Relaxed structures: CsAgTeS3

In CsAgTeS3, one S atom in 12 (site 3 of 3) was replaced by P, Se or Sb. All runs used one cell of 24 atoms, in which the atoms and the lattice relaxed.

P substituting for S (site 3 of 3) in CsAgTeS3 (P21/c), 1 in 12, spin-polarized, relaxed in r2SCAN:
24
Lattice="-7.8286 -0.0217 0.1125 2.4037 -0.0022 -8.5265 -0.0291 -11.0566 -0.0109" pbc="T T T"
Ag -1.128 -2.764 -8.418
S 0.387 -0.605 -8.285
S 0.197 -4.883 -7.603
Cs 2.018 -8.055 -7.539
S -2.909 -2.411 -6.539
Te -2.645 -0.022 -6.5
Te -1.57 -5.568 -6.173
S -1.241 -7.94 -6.114
Cs -6.266 -2.565 -5.189
S -4.464 -10.45 -5.094
Ag -3.231 -8.287 -4.391
S -4.651 -6.138 -4.416
S -0.799 -4.932 -4.04
Ag -2.358 -2.808 -4.017
Cs 0.819 -8.513 -3.261
S -0.974 -0.65 -3.339
P -4.04 -3.088 -2.262
Te -3.888 -5.542 -2.245
Te -2.778 -11.019 -1.926
S -2.468 -8.655 -1.857
Cs -7.478 -3.025 -0.87
S -5.683 -6.2 -0.81
S -5.854 -10.508 -0.133
Ag -4.445 -8.341 -0.076

P substituting for S (site 3 of 3) in CsAgTeS3 (P21/c), 1 in 12, spin-polarized, relaxed in PBEsol (doubtful):
24
Lattice="-7.8258 -0.0161 -0.026 2.2589 -0.0005 -8.0482 -0.0221 -10.7466 -0.0066" pbc="T T T"
Ag -1.16 -2.7 -7.988
S 0.226 -0.537 -7.751
S 0.079 -4.811 -7.307
Cs 1.876 -7.938 -7.104
S -3.027 -2.461 -6.257
Te -2.686 -0.049 -6.19
Te -1.758 -5.464 -5.911
S -1.348 -7.832 -5.818
Cs -6.35 -2.56 -5.045
S -4.541 -10.215 -4.783
S -4.65 -5.907 -4.361
Ag -3.355 -8.059 -4.206
S -0.895 -4.839 -3.775
Ag -2.321 -2.733 -3.808
S -1.002 -0.571 -3.301
Cs 0.745 -8.139 -3.061
P -4.223 -2.84 -2.257
Te -3.862 -5.277 -2.171
Te -2.861 -10.705 -1.889
S -2.501 -8.325 -1.8
Cs -7.494 -2.87 -0.973
S -5.68 -5.958 -0.722
S -5.795 -10.264 -0.312
Ag -4.485 -8.104 -0.179

Se substituting for S (site 3 of 3) in CsAgTeS3 (P21/c), 1 in 12, relaxed in r2SCAN:
24
Lattice="-7.9909 -0.0162 0.0339 2.3695 -0.0009 -8.438 -0.0223 -10.965 -0.0074" pbc="T T T"
Ag -1.105 -2.702 -8.204
S 0.334 -0.546 -8.182
S 0.12 -4.884 -7.579
Cs 1.973 -8.048 -7.451
S -3.137 -2.431 -6.549
Te -2.814 -0.062 -6.487
S -1.327 -7.921 -6.08
Te -1.646 -5.552 -6.14
Cs -6.47 -2.543 -5.238
S -4.603 -10.361 -5.057
Ag -3.328 -8.227 -4.359
S -4.765 -6.081 -4.434
Ag -2.251 -2.752 -4.094
S -0.877 -4.929 -3.997
S -1.002 -0.615 -3.33
Cs 0.793 -8.42 -3.237
Te -4.021 -5.472 -2.28
Se -4.353 -2.959 -2.341
Te -2.803 -10.914 -1.913
S -2.502 -8.542 -1.86
Cs -7.687 -2.998 -0.938
S -5.789 -6.14 -0.847
S -5.951 -10.413 -0.209
Ag -4.513 -8.272 -0.135

Se substituting for S (site 3 of 3) in CsAgTeS3 (P21/c), 1 in 12, relaxed in PBEsol:
24
Lattice="-7.8235 -0.0149 0.009 2.2946 -0.0012 -8.1962 -0.0205 -10.7274 -0.0073" pbc="T T T"
Ag -1.082 -2.651 -7.964
S 0.277 -0.512 -7.906
S 0.095 -4.814 -7.434
Cs 1.91 -7.929 -7.224
S -3.092 -2.456 -6.381
Te -2.706 -0.083 -6.296
Te -1.707 -5.456 -5.997
S -1.324 -7.829 -5.914
Cs -6.344 -2.55 -5.12
S -4.522 -10.171 -4.863
S -4.646 -5.919 -4.369
Ag -3.295 -8.054 -4.248
Ag -2.187 -2.688 -3.992
S -0.901 -4.847 -3.842
S -0.991 -0.566 -3.308
Cs 0.766 -8.177 -3.132
Se -4.265 -2.812 -2.29
Te -3.859 -5.327 -2.204
Te -2.822 -10.656 -1.89
S -2.457 -8.276 -1.812
Cs -7.532 -2.879 -0.95
S -5.663 -5.967 -0.774
S -5.802 -10.213 -0.271
Ag -4.442 -8.091 -0.152

Sb substituting for S (site 3 of 3) in CsAgTeS3 (P21/c), 1 in 12, spin-polarized, relaxed in PBEsol (doubtful):
24
Lattice="-7.9904 -0.0894 -0.0882 2.2414 0.0063 -8.0664 -0.1243 -10.7607 -0.0265" pbc="T T T"
Ag -1.242 -2.67 -7.862
S 0.215 -0.548 -7.759
S -0.113 -4.87 -7.386
Cs 1.797 -7.963 -7.11
S -3.253 -2.505 -6.339
Te -2.833 -0.106 -6.244
Te -1.931 -5.546 -5.964
S -1.478 -7.9 -5.855
Cs 1.351 -2.574 -5.175
S -4.746 -10.258 -4.816
S -4.801 -6.002 -4.408
Ag -3.485 -8.155 -4.222
Ag -2.326 -2.695 -3.979
S -1.054 -4.866 -3.847
S -0.977 -0.599 -3.316
Cs 0.689 -8.138 -3.086
Sb -4.523 -2.597 -2.329
Te -4.031 -5.347 -2.221
Te -2.903 -10.688 -1.908
S -2.55 -8.293 -1.816
Cs 0.074 -3.074 -0.99
S -5.828 -6.067 -0.772
S -5.966 -10.292 -0.37
Ag -4.585 -8.195 -0.22
